Relaxed surfaces of CaAl2S4 (R-3m)

Miller indices refer to the conventional cell with roughly a = 3.9 Å, c = 37.6 Å. A slab's termination, or an adsorbate's site, needn't be the most stable one. Unless it was free, the lattice is the bulk crystal's, which may come from another functional.

A (0001) slab (2 Al, 1 Ca and 4 S atoms), relaxed in r2SCAN+rVV10:
7
Lattice="3.7848 0 0 -1.8924 3.2777 0 0 0 24.4287" pbc="T T F"
S 0 0 7.536
Al 1.892 1.093 8.442
S 1.892 1.093 10.592
Ca 0 0 12.214
S 0 2.185 13.837
Al 0 2.185 15.987
S 0 0 16.892

A (0001) slab (4 Al, 2 Ca and 8 S atoms), relaxed in r2SCAN+rVV10 with the first 8 atoms held:
14
Lattice="3.7848 0 0 -1.8924 3.2777 0 0 0 36.9848" pbc="T T F"
Ca 0 0 12.214
S 0 2.185 13.831
Al 0 2.185 15.994
S 0 0 16.919
S 0 2.185 20.066
Al 0 0 20.991
S 0 0 23.153
Ca 0 2.185 24.77
S 0 0 7.536
Al 1.892 1.093 8.442
S 1.892 1.093 10.592
S 1.892 1.093 26.393
Al 1.892 1.093 28.543
S 0 2.185 29.448
